Relaxed structures from a DFT study of an adatom of Mo on free-standing monolayer 2H-WSe2

They can include metastable forms and reference structures, such as a clean host or a free molecule. Learned potentials proposed many of the starting structures, and made any amorphous part.

A slab (MoSe72W36, charge -2, net moment 6 μB), relaxed in HSE06:
109
Lattice="19.7233 0 0 -9.8616 17.0809 0 0 0 19" pbc="T T F"
Se 9.861 13.225 6.654
Se 3.279 1.892 6.846
Se 6.576 1.904 6.846
Se 9.862 1.902 6.84
Se 13.148 1.904 6.846
Se 16.445 1.892 6.847
Se 4.928 4.743 6.846
Se 14.795 4.743 6.846
Se 8.218 4.752 6.841
Se 11.505 4.752 6.841
Se -3.287 7.592 6.845
Se 0 7.585 6.844
Se 3.287 7.592 6.845
Se 6.575 7.6 6.845
Se 9.862 7.597 6.833
Se 13.148 7.601 6.845
Se -1.646 10.439 6.845
Se 1.646 10.438 6.845
Se -4.938 10.451 6.837
Se 4.938 10.451 6.837
Se -3.287 13.284 6.832
Se 0 13.284 6.841
Se 3.287 13.284 6.832
Se -4.915 16.144 6.843
Se -1.639 16.131 6.843
Se 1.64 16.131 6.843
Se 4.916 16.144 6.843
Se 0 1.86 6.87
Se -1.642 4.73 6.856
Se 1.642 4.73 6.856
Se 8.225 10.455 6.853
Se 11.498 10.455 6.853
Se -6.619 13.33 6.898
Se 6.619 13.329 6.897
Se -8.211 16.103 6.888
Se 8.212 16.103 6.887
W 3.343 0.016 8.517
W 6.585 0.004 8.506
W 9.862 0.003 8.501
W 13.138 0.004 8.506
W 16.382 0.015 8.517
W 1.645 2.833 8.52
W 4.923 2.846 8.508
W 14.8 2.846 8.508
W 18.079 2.834 8.52
W 8.223 2.856 8.501
W 11.5 2.856 8.501
W -3.289 5.694 8.507
W 0 5.691 8.511
W 3.289 5.694 8.507
W 6.574 5.697 8.502
W 9.862 5.703 8.5
W 13.15 5.697 8.502
W -1.641 8.538 8.504
W 1.641 8.538 8.504
W 8.23 8.538 8.502
W 11.493 8.538 8.502
W -4.929 8.553 8.502
W 4.929 8.553 8.502
W -6.573 11.385 8.505
W -3.294 11.391 8.503
W 0 11.388 8.502
W 3.294 11.391 8.503
W 6.572 11.384 8.505
W 9.862 11.479 8.509
W 8.444 14.139 8.517
W 11.277 14.138 8.517
W -1.645 14.225 8.503
W 1.645 14.225 8.503
W -4.881 14.268 8.509
W 4.882 14.267 8.509
W 9.862 17.064 8.541
Se -6.612 13.319 10.123
Se 6.612 13.318 10.123
Se 0 1.888 10.202
Se 3.292 1.898 10.188
Se 6.582 1.905 10.164
Se 9.862 1.902 10.162
Se 13.141 1.905 10.164
Se 16.431 1.898 10.188
Se -1.646 4.745 10.171
Se 1.646 4.745 10.171
Se 4.933 4.747 10.165
Se 14.79 4.747 10.165
Se 8.22 4.753 10.161
Se 11.504 4.753 10.161
Se -3.289 7.596 10.163
Se 0 7.592 10.167
Se 3.289 7.596 10.163
Se 6.576 7.6 10.159
Se 9.862 7.595 10.169
Se 13.147 7.6 10.159
Se -4.936 10.449 10.169
Se -1.646 10.44 10.16
Se 1.646 10.439 10.16
Se 4.936 10.448 10.169
Se 8.223 10.449 10.158
Se 11.501 10.449 10.158
Se -3.281 13.281 10.177
Se 0 13.283 10.163
Se 3.281 13.281 10.177
Se -8.184 16.087 10.183
Se -4.901 16.142 10.18
Se -1.635 16.13 10.163
Se 1.635 16.13 10.163
Se 4.901 16.141 10.18
Se 8.185 16.088 10.184
Se 9.861 13.218 10.381
Mo 9.863 16.92 12.346

A slab (MoSe72W36, charge -1, net moment 5 μB), relaxed in HSE06:
109
Lattice="19.7233 0 0 -9.8616 17.0809 0 0 0 19" pbc="T T F"
Se 0 1.89 6.714
Se 3.287 1.893 6.699
Se 6.575 1.894 6.695
Se 9.862 1.894 6.691
Se 13.149 1.894 6.695
Se 16.437 1.894 6.699
Se -1.645 4.735 6.701
Se 1.645 4.735 6.701
Se 4.931 4.741 6.695
Se 8.218 4.74 6.692
Se 11.506 4.74 6.692
Se 14.792 4.741 6.695
Se -3.286 7.586 6.695
Se 0 7.584 6.695
Se 3.287 7.586 6.695
Se 6.575 7.587 6.692
Se 9.862 7.588 6.693
Se 13.149 7.587 6.692
Se -4.931 10.435 6.694
Se -1.644 10.433 6.694
Se 1.645 10.434 6.694
Se 4.931 10.435 6.694
Se 8.218 10.434 6.695
Se 11.505 10.434 6.695
Se -6.579 13.282 6.701
Se -3.289 13.282 6.695
Se 0 13.282 6.694
Se 3.29 13.282 6.695
Se 6.58 13.282 6.701
Se 9.862 13.282 6.699
Se -8.221 16.13 6.713
Se -4.935 16.131 6.701
Se -1.644 16.128 6.694
Se 1.645 16.128 6.694
Se 4.935 16.131 6.701
Se 8.222 16.13 6.713
W 3.29 0.003 8.363
W 16.434 0.004 8.363
W 1.652 2.841 8.363
W 4.932 2.843 8.355
W 8.221 2.843 8.351
W 11.503 2.843 8.351
W 14.792 2.844 8.355
W 18.071 2.841 8.363
W 0 5.689 8.357
W 3.289 5.69 8.355
W 6.576 5.691 8.352
W 9.862 5.689 8.35
W 13.148 5.691 8.351
W 16.434 5.69 8.355
W -1.642 8.536 8.352
W 1.642 8.536 8.352
W 4.933 8.535 8.352
W 8.217 8.534 8.352
W 11.507 8.534 8.352
W 14.791 8.535 8.352
W -3.287 11.384 8.352
W 0 11.383 8.351
W 3.288 11.384 8.352
W 6.575 11.38 8.355
W 9.862 11.382 8.355
W 13.149 11.38 8.355
W -4.931 14.23 8.357
W -1.645 14.229 8.352
W 1.645 14.229 8.352
W 4.931 14.23 8.357
W 8.223 14.224 8.363
W 11.5 14.224 8.363
W -3.285 17.077 8.354
W 0 17.078 8.352
W 3.285 17.077 8.354
W 9.862 17.077 8.376
Se 0 1.907 10.034
Se 3.296 1.899 10.025
Se 6.579 1.895 10.012
Se 9.862 1.894 10.011
Se 13.144 1.895 10.012
Se 16.427 1.899 10.025
Se -1.647 4.745 10.016
Se 1.647 4.746 10.016
Se 4.935 4.744 10.012
Se 8.219 4.741 10.01
Se 11.505 4.741 10.01
Se 14.789 4.744 10.012
Se -3.287 7.589 10.011
Se 0 7.589 10.013
Se 3.288 7.589 10.011
Se 6.575 7.587 10.011
Se 9.862 7.586 10.009
Se 13.148 7.587 10.011
Se -4.929 10.433 10.011
Se -1.644 10.434 10.01
Se 1.644 10.434 10.01
Se 4.929 10.433 10.011
Se 8.217 10.429 10.012
Se 11.506 10.429 10.012
Se -6.572 13.275 10.016
Se -3.285 13.28 10.013
Se 0 13.281 10.01
Se 3.286 13.28 10.013
Se 6.572 13.275 10.016
Se 9.862 13.271 10.025
Se -8.206 16.121 10.034
Se -4.925 16.128 10.016
Se -1.642 16.127 10.011
Se 1.642 16.127 10.011
Se 4.925 16.128 10.016
Se 8.207 16.121 10.034
Mo 9.861 17.072 12.309

A slab (MoSe72W36, charge +1, net moment 5 μB), relaxed in rev-vdW-DF2:
109
Lattice="19.8263 0 0 -9.9132 17.1701 0 0 0 19" pbc="T T F"
Se 3.306 1.907 7.039
Se 6.608 1.91 7.019
Se 9.915 1.91 7.008
Se 13.222 1.911 7.019
Se 16.523 1.908 7.04
Se -1.654 4.76 7.032
Se 1.655 4.759 7.032
Se 4.959 4.764 7.019
Se 8.263 4.769 7.008
Se 11.566 4.77 7.008
Se 14.869 4.766 7.019
Se -3.305 7.63 7.009
Se 0.001 7.622 7.016
Se 3.306 7.627 7.009
Se 6.611 7.629 7.008
Se 9.913 7.63 7.008
Se 13.216 7.631 7.008
Se -4.959 10.494 7.01
Se -1.653 10.492 7.007
Se 1.654 10.491 7.007
Se 4.959 10.492 7.01
Se 8.265 10.493 7.019
Se 11.561 10.494 7.019
Se -6.618 13.358 7.032
Se -3.311 13.359 7.017
Se 0.001 13.356 7.007
Se 3.313 13.358 7.017
Se 6.618 13.357 7.033
Se 9.913 13.354 7.04
Se -4.963 16.222 7.032
Se -1.651 16.218 7.01
Se 1.656 16.218 7.01
Se 4.966 16.222 7.033
Se 0.001 1.882 7.113
Se -8.282 16.228 7.113
Se 8.284 16.229 7.113
W 3.332 0.018 8.738
W 6.62 0.002 8.701
W 9.915 0.002 8.69
W 13.21 0.003 8.702
W 16.496 0.019 8.738
W 1.683 2.875 8.738
W 4.965 2.864 8.713
W 8.266 2.864 8.693
W 11.564 2.865 8.693
W 14.864 2.866 8.713
W 18.146 2.876 8.738
W 0.001 5.722 8.71
W 3.312 5.728 8.701
W 6.614 5.723 8.693
W 9.914 5.723 8.69
W 13.214 5.726 8.693
W 16.515 5.731 8.701
W -1.654 8.586 8.691
W 1.655 8.585 8.691
W 4.959 8.582 8.69
W 8.262 8.58 8.694
W 11.564 8.581 8.694
W 14.868 8.585 8.69
W -3.304 11.445 8.692
W 0.001 11.447 8.688
W 3.305 11.444 8.692
W 6.606 11.436 8.702
W 9.913 11.438 8.714
W 13.22 11.438 8.702
W -4.957 14.309 8.71
W -1.649 14.31 8.692
W 1.652 14.31 8.692
W 4.959 14.309 8.711
W 8.264 14.276 8.738
W 11.564 14.275 8.738
W 0.001 -0.001 8.824
Se 3.334 1.923 10.419
Se 6.628 1.911 10.384
Se 9.915 1.909 10.375
Se 13.203 1.912 10.384
Se 16.495 1.925 10.419
Se -1.669 4.806 10.399
Se 1.67 4.805 10.398
Se 4.969 4.781 10.384
Se 8.266 4.771 10.375
Se 11.562 4.772 10.375
Se 14.859 4.783 10.384
Se -3.308 7.642 10.376
Se 0.001 7.642 10.377
Se 3.309 7.64 10.377
Se 6.61 7.629 10.375
Se 9.913 7.626 10.375
Se 13.217 7.632 10.375
Se -4.949 10.485 10.377
Se -1.65 10.494 10.372
Se 1.651 10.493 10.372
Se 4.95 10.483 10.377
Se 8.255 10.475 10.385
Se 11.57 10.476 10.384
Se -6.585 13.322 10.399
Se -3.294 13.349 10.378
Se 3.296 13.349 10.378
Se 6.586 13.321 10.399
Se 9.913 13.322 10.419
Se 0.001 13.352 10.372
Se -4.916 16.213 10.399
Se -1.64 16.214 10.377
Se 1.643 16.214 10.377
Se 4.919 16.213 10.399
Se 0.001 2.038 10.455
Se -8.148 16.151 10.455
Se 8.149 16.151 10.455
Mo 0.001 0.001 11.993

A slab (MoSe72W36, net moment 6 μB), relaxed in rev-vdW-DF2:
109
Lattice="19.8263 0 0 -9.9132 17.1701 0 0 0 19" pbc="T T F"
Se 6.61 1.908 6.843
Se 9.915 1.908 6.84
Se 13.219 1.908 6.844
Se 4.958 4.768 6.843
Se 8.262 4.769 6.84
Se 11.566 4.769 6.84
Se 14.87 4.769 6.843
Se -3.305 7.63 6.842
Se 0 7.626 6.844
Se 3.304 7.629 6.841
Se 6.609 7.63 6.84
Se 9.913 7.631 6.84
Se 13.217 7.631 6.84
Se -4.958 10.494 6.842
Se -1.653 10.493 6.841
Se 1.653 10.492 6.841
Se 4.958 10.493 6.841
Se 8.262 10.493 6.843
Se 11.564 10.493 6.844
Se -3.308 13.357 6.845
Se 0.001 13.355 6.841
Se 3.309 13.357 6.844
Se -1.652 16.217 6.842
Se 1.655 16.217 6.842
Se 0.001 1.895 6.879
Se 3.305 1.907 6.853
Se 16.524 1.907 6.854
Se -1.654 4.763 6.851
Se 1.654 4.762 6.851
Se -6.615 13.357 6.851
Se 6.616 13.356 6.851
Se 9.913 13.355 6.854
Se -8.271 16.222 6.879
Se -4.961 16.22 6.851
Se 4.963 16.22 6.851
Se 8.273 16.222 6.879
W 3.312 0.006 8.54
W 6.613 0.001 8.526
W 9.915 0.001 8.522
W 13.216 0.001 8.527
W 16.516 0.007 8.54
W 1.663 2.864 8.54
W 4.963 2.864 8.528
W 8.264 2.862 8.522
W 11.565 2.863 8.522
W 14.866 2.865 8.528
W 18.165 2.865 8.54
W -3.308 5.726 8.526
W 0 5.721 8.53
W 3.308 5.725 8.526
W 6.611 5.723 8.522
W 9.914 5.723 8.521
W 13.216 5.724 8.522
W -4.958 8.585 8.522
W -1.653 8.585 8.522
W 1.653 8.584 8.522
W 4.957 8.584 8.521
W 8.261 8.583 8.522
W 11.565 8.584 8.522
W -3.305 11.446 8.523
W 0 11.447 8.521
W 3.305 11.446 8.522
W 6.608 11.442 8.526
W 9.913 11.441 8.528
W 13.217 11.443 8.527
W -4.958 14.309 8.53
W -1.651 14.309 8.523
W 1.653 14.309 8.523
W 4.959 14.309 8.531
W 8.264 14.299 8.541
W 11.563 14.299 8.54
W 0.001 -0.001 8.574
Se 3.319 1.915 10.223
Se 6.616 1.91 10.207
Se 9.915 1.908 10.204
Se 13.213 1.91 10.207
Se 16.51 1.915 10.224
Se -1.658 4.781 10.214
Se 1.658 4.78 10.214
Se 4.962 4.773 10.207
Se 8.263 4.77 10.203
Se 11.564 4.77 10.203
Se 14.865 4.774 10.207
Se -3.306 7.635 10.205
Se 0 7.634 10.205
Se 3.306 7.633 10.204
Se 6.609 7.63 10.203
Se 9.913 7.629 10.203
Se 13.217 7.631 10.204
Se -4.955 10.491 10.205
Se -1.652 10.493 10.203
Se 1.652 10.492 10.203
Se 4.954 10.489 10.205
Se 8.259 10.486 10.207
Se 11.566 10.486 10.208
Se -6.602 13.344 10.215
Se 6.602 13.343 10.215
Se 9.913 13.339 10.224
Se -3.301 13.353 10.205
Se 0.001 13.353 10.203
Se 3.303 13.353 10.205
Se -4.943 16.216 10.215
Se -1.647 16.216 10.205
Se 1.65 16.216 10.205
Se 4.945 16.215 10.215
Se 0.001 1.95 10.255
Se -8.224 16.195 10.255
Se 8.226 16.195 10.255
Mo -0.001 0.002 12.16

A slab (MoSe72W36, charge -1, net moment 3 μB), relaxed in rev-vdW-DF2:
109
Lattice="19.8263 0 0 -9.9132 17.1701 0 0 0 19" pbc="T T F"
Se 3.301 7.634 7.146
Se 6.614 7.628 7.149
Se 4.953 10.495 7.146
Se 3.306 1.909 7.184
Se 6.605 1.906 7.175
Se 9.922 1.906 7.17
Se 13.24 1.907 7.196
Se 16.545 1.895 7.241
Se -1.649 4.741 7.211
Se 1.645 4.763 7.179
Se 4.959 4.76 7.162
Se 8.269 4.764 7.159
Se 11.577 4.762 7.172
Se 14.881 4.75 7.196
Se -3.305 7.626 7.172
Se -0.007 7.624 7.167
Se 9.922 7.627 7.159
Se 13.223 7.624 7.17
Se -4.96 10.497 7.169
Se -1.659 10.495 7.163
Se 1.645 10.497 7.152
Se 8.27 10.495 7.162
Se 11.565 10.497 7.175
Se -6.628 13.373 7.197
Se -3.319 13.363 7.176
Se -0.005 13.359 7.163
Se 3.308 13.364 7.167
Se 6.611 13.364 7.179
Se 9.913 13.352 7.184
Se -4.983 16.224 7.197
Se -1.658 16.217 7.169
Se 1.657 16.219 7.172
Se 4.983 16.228 7.212
Se 0.002 1.862 7.309
Se 8.302 16.238 7.308
Se -8.32 16.25 7.302
W 8.267 2.863 8.846
W 3.314 5.739 8.836
W 6.616 5.724 8.834
W 9.917 5.721 8.843
W -4.956 8.588 8.85
W -1.653 8.591 8.847
W 1.652 8.59 8.833
W 4.957 8.585 8.824
W 8.264 8.579 8.834
W 11.567 8.579 8.846
W -3.306 11.448 8.849
W -0.003 11.449 8.839
W 3.3 11.444 8.834
W 6.601 11.431 8.836
W -1.654 14.309 8.849
W 1.647 14.306 8.847
W -0.002 17.168 8.85
W 6.613 -0.001 8.856
W 16.509 0.007 8.935
W 3.316 0.05 8.893
W 1.709 2.884 8.887
W 4.959 2.865 8.863
W 11.569 2.86 8.859
W 14.879 2.856 8.898
W 18.162 2.869 8.935
W -3.305 5.735 8.868
W 0.004 5.732 8.869
W 13.221 5.721 8.859
W -6.606 11.444 8.856
W 9.912 11.444 8.863
W 8.272 14.248 8.886
W -4.963 14.312 8.872
W 4.952 14.301 8.869
W 11.527 14.273 8.892
W 3.295 17.165 8.868
W 19.805 0.012 9.048
Se 6.62 1.912 10.533
Se 9.911 1.906 10.531
Se 1.686 4.819 10.542
Se 4.967 4.786 10.523
Se 8.262 4.773 10.521
Se 11.562 4.771 10.533
Se -3.304 7.65 10.537
Se 3.311 7.645 10.512
Se 6.607 7.632 10.51
Se 9.911 7.628 10.521
Se 13.218 7.634 10.531
Se 0.006 7.651 10.53
Se -4.953 10.492 10.534
Se -1.65 10.498 10.526
Se 1.651 10.494 10.516
Se 4.948 10.481 10.513
Se 8.252 10.476 10.523
Se 11.567 10.481 10.533
Se 3.291 13.339 10.53
Se 6.584 13.301 10.542
Se -3.301 13.352 10.536
Se -0.003 13.35 10.527
Se -1.65 16.213 10.534
Se 1.636 16.207 10.537
Se 3.33 1.93 10.588
Se 13.206 1.903 10.554
Se 16.517 1.911 10.619
Se -1.659 4.819 10.568
Se 14.868 4.782 10.554
Se -6.607 13.336 10.55
Se 9.907 13.321 10.589
Se -4.939 16.224 10.551
Se 4.911 16.198 10.568
Se -8.16 16.158 10.705
Se 0.057 2.176 10.759
Se 8.062 16.036 10.757
Mo 19.74 0.054 11.854

A slab (MoSe72W36, charge -2, net moment 6 μB), relaxed in r2SCAN+rVV10:
109
Lattice="19.7951 0 0 -9.8975 17.143 0 0 0 19" pbc="T T F"
Se 9.896 13.286 6.746
Se 3.29 1.897 6.942
Se 6.599 1.905 6.94
Se 9.898 1.904 6.933
Se 13.197 1.905 6.94
Se 16.506 1.896 6.943
Se 4.946 4.756 6.941
Se 8.248 4.765 6.934
Se 11.547 4.765 6.934
Se 14.849 4.756 6.941
Se -3.299 7.616 6.939
Se 0 7.608 6.939
Se 3.299 7.616 6.939
Se 6.6 7.624 6.937
Se 9.898 7.619 6.927
Se 13.195 7.625 6.938
Se -4.959 10.485 6.932
Se -1.652 10.473 6.939
Se 1.653 10.473 6.939
Se 4.959 10.484 6.932
Se 8.262 10.491 6.949
Se 11.533 10.491 6.949
Se -3.301 13.328 6.929
Se 0 13.33 6.936
Se 3.302 13.328 6.929
Se -4.937 16.197 6.937
Se -1.647 16.187 6.936
Se 1.648 16.187 6.936
Se 4.938 16.197 6.937
Se 0 1.86 6.978
Se -1.648 4.744 6.952
Se 1.648 4.744 6.952
Se -6.639 13.369 6.987
Se 6.639 13.368 6.986
Se -8.247 16.159 7
Se 8.25 16.159 6.998
W 3.356 0.015 8.618
W 6.607 -0.001 8.604
W 9.898 -0.001 8.599
W 13.189 -0.001 8.604
W 16.442 0.012 8.618
W 1.653 2.843 8.623
W 18.143 2.843 8.622
W 4.942 2.852 8.607
W 8.253 2.861 8.599
W 11.542 2.861 8.599
W 14.853 2.853 8.607
W 0 5.709 8.611
W 3.302 5.712 8.605
W 6.598 5.714 8.6
W 9.898 5.718 8.598
W 13.197 5.714 8.6
W 16.493 5.712 8.606
W -4.948 8.581 8.6
W -1.647 8.566 8.602
W 1.647 8.566 8.601
W 4.948 8.58 8.6
W 8.26 8.561 8.6
W 11.534 8.562 8.6
W -3.307 11.427 8.601
W 0 11.426 8.6
W 3.307 11.426 8.601
W 6.599 11.423 8.603
W 13.196 11.424 8.604
W 9.898 11.543 8.609
W 8.461 14.179 8.619
W 11.332 14.177 8.619
W -4.905 14.314 8.609
W -1.652 14.274 8.601
W 1.652 14.275 8.601
W 4.907 14.313 8.609
W 9.898 17.124 8.661
Se -6.628 13.355 10.235
Se 6.628 13.353 10.235
Se 0 1.915 10.319
Se 3.306 1.904 10.295
Se 6.608 1.907 10.266
Se 9.898 1.905 10.263
Se 13.188 1.907 10.266
Se 16.489 1.903 10.294
Se -1.654 4.764 10.275
Se 1.654 4.764 10.275
Se 4.953 4.761 10.267
Se 8.25 4.765 10.263
Se 11.545 4.765 10.263
Se 14.843 4.761 10.267
Se -3.301 7.621 10.265
Se 0 7.617 10.27
Se 3.302 7.621 10.265
Se 6.6 7.624 10.262
Se 9.898 7.617 10.27
Se 13.195 7.624 10.261
Se -4.956 10.482 10.27
Se -1.651 10.474 10.262
Se 1.652 10.474 10.262
Se 4.956 10.481 10.27
Se 8.258 10.483 10.259
Se 11.537 10.484 10.259
Se -3.294 13.324 10.278
Se 0 13.329 10.264
Se 3.295 13.324 10.277
Se -8.196 16.13 10.295
Se 8.198 16.13 10.297
Se -4.918 16.195 10.285
Se -1.641 16.186 10.265
Se 1.642 16.186 10.265
Se 4.919 16.194 10.285
Se 9.896 13.275 10.491
Mo 9.9 17.039 12.254

A slab (MoSe72W36, charge -2, net moment 2 μB), relaxed in rev-vdW-DF2:
109
Lattice="19.8263 0 0 -9.9132 17.1701 0 0 0 19" pbc="T T F"
Se 3.302 1.906 7.181
Se 6.597 1.909 7.175
Se 9.914 1.908 7.163
Se 13.23 1.909 7.175
Se 16.524 1.906 7.181
Se -1.645 4.749 7.187
Se 1.645 4.75 7.187
Se 4.951 4.758 7.175
Se 8.259 4.768 7.163
Se 11.568 4.768 7.163
Se 14.875 4.758 7.175
Se -3.301 7.629 7.16
Se 0 7.622 7.167
Se 3.302 7.63 7.16
Se 6.609 7.631 7.164
Se 9.913 7.633 7.163
Se 13.218 7.631 7.164
Se -4.956 10.496 7.159
Se -1.651 10.493 7.158
Se 1.652 10.493 7.158
Se 4.957 10.496 7.16
Se 8.268 10.503 7.175
Se 11.558 10.503 7.175
Se -6.622 13.37 7.186
Se -3.312 13.359 7.166
Se 0 13.354 7.158
Se 3.313 13.359 7.167
Se 6.623 13.37 7.187
Se 9.913 13.357 7.181
Se -4.976 16.22 7.186
Se -1.654 16.214 7.16
Se 1.655 16.215 7.16
Se 4.977 16.22 7.187
Se 0.001 1.852 7.293
Se -8.309 16.244 7.292
Se 8.31 16.245 7.293
W 8.262 2.863 8.845
W 11.564 2.863 8.845
W -3.305 5.733 8.848
W 3.305 5.733 8.848
W 6.611 5.724 8.845
W 9.913 5.723 8.842
W 13.216 5.724 8.845
W -4.953 8.587 8.84
W -1.651 8.589 8.842
W 1.651 8.589 8.842
W 4.954 8.587 8.84
W 8.262 8.583 8.845
W 11.565 8.583 8.845
W -6.6 11.441 8.847
W -3.3 11.445 8.841
W 0 11.447 8.839
W 3.301 11.445 8.842
W 6.601 11.441 8.848
W -1.649 14.305 8.841
W 1.65 14.305 8.842
W -3.295 17.166 8.847
W 0 17.167 8.84
W 3.296 17.166 8.848
W 3.322 0.044 8.884
W 16.506 0.044 8.884
W 1.699 2.853 8.884
W 4.947 2.856 8.869
W 14.88 2.856 8.87
W 18.128 2.853 8.884
W 0 5.725 8.862
W 9.914 11.458 8.869
W -4.955 14.307 8.861
W 4.956 14.308 8.862
W 8.292 14.272 8.884
W 11.535 14.272 8.883
W 0.001 0 9.038
Se 6.616 1.905 10.531
Se 9.913 1.905 10.522
Se 13.21 1.905 10.532
Se -1.668 4.789 10.541
Se 1.668 4.79 10.54
Se 4.958 4.777 10.531
Se 8.262 4.77 10.524
Se 11.565 4.77 10.524
Se 14.869 4.777 10.532
Se -3.303 7.64 10.525
Se 0 7.64 10.528
Se 3.304 7.64 10.525
Se 6.607 7.632 10.522
Se 9.913 7.63 10.524
Se 13.22 7.633 10.522
Se -4.948 10.489 10.525
Se -1.649 10.494 10.523
Se 1.65 10.494 10.523
Se 4.949 10.489 10.525
Se 8.255 10.488 10.531
Se 11.572 10.488 10.531
Se -6.599 13.331 10.539
Se -3.296 13.35 10.528
Se 3.297 13.35 10.528
Se 6.6 13.331 10.541
Se 0 13.351 10.523
Se -4.93 16.219 10.54
Se -1.644 16.211 10.525
Se 1.645 16.211 10.525
Se 4.931 16.22 10.54
Se 3.311 1.911 10.598
Se 16.516 1.911 10.598
Se 9.914 13.347 10.597
Se 0.001 2.109 10.766
Se -8.085 16.115 10.765
Se 8.088 16.116 10.765
Mo 0.002 0 11.842
